Relaxed structures: Fm-3m ScAs(100) on Fm-3m BaO(100)

1 cell of ScAs(100) on 1 of BaO(100), with [01-1] along [011]; the film is strained by +0.8% and +0.8% in the plane and −0.1% along its normal. The learned potential PET-MAD placed the film on the substrate, for up to three pairs of terminations. DFT then relaxed up to 6 Å on each side of the interface, with the rest of the substrate held and the rest of the film rigid, and the same atoms of each slab alone.

The interface (5 As, 7 Ba, 7 O and 5 Sc atoms), relaxed in r2SCAN+rVV10:
24
Lattice="3.9007 0 0 0 3.9007 0 0 0 44.8" pbc="T T F"
Ba 3.9 3.9 7.194
O 1.946 1.942 7.332
O 3.893 0.004 9.866
Ba 1.953 1.954 9.924
Ba 0 0 12.704
O 1.95 1.95 12.704
O 0 0 15.462
Ba 1.95 1.95 15.462
Ba 0 0 18.22
O 1.95 1.95 18.22
Ba 1.953 1.947 20.916
O 3.886 3.893 20.948
Ba 0.016 3.89 23.775
O 1.958 1.937 24.244
Sc 1.96 1.936 26.375
As 0.008 3.886 26.728
As 1.958 1.933 29.336
Sc 0.007 3.883 29.395
Sc 1.958 1.933 32.098
As 0.007 3.883 32.098
As 1.957 1.934 34.807
Sc 0.008 3.886 34.83
Sc 1.956 1.938 37.438
As 0.009 3.885 37.614

The strained slab of Fm-3m ScAs(100) alone (5 As and 5 Sc atoms), relaxed in r2SCAN+rVV10:
10
Lattice="3.9007 0 0 0 3.9007 0 0 0 25.6" pbc="T T F"
As 0.01 3.881 7.268
Sc 1.96 1.931 7.453
As 1.961 1.93 10.095
Sc 0.01 3.88 10.051
Sc 1.961 1.929 12.8
As 0.011 3.879 12.8
As 1.96 1.93 15.51
Sc 0.011 3.882 15.532
Sc 1.959 1.934 18.141
As 0.013 3.881 18.317
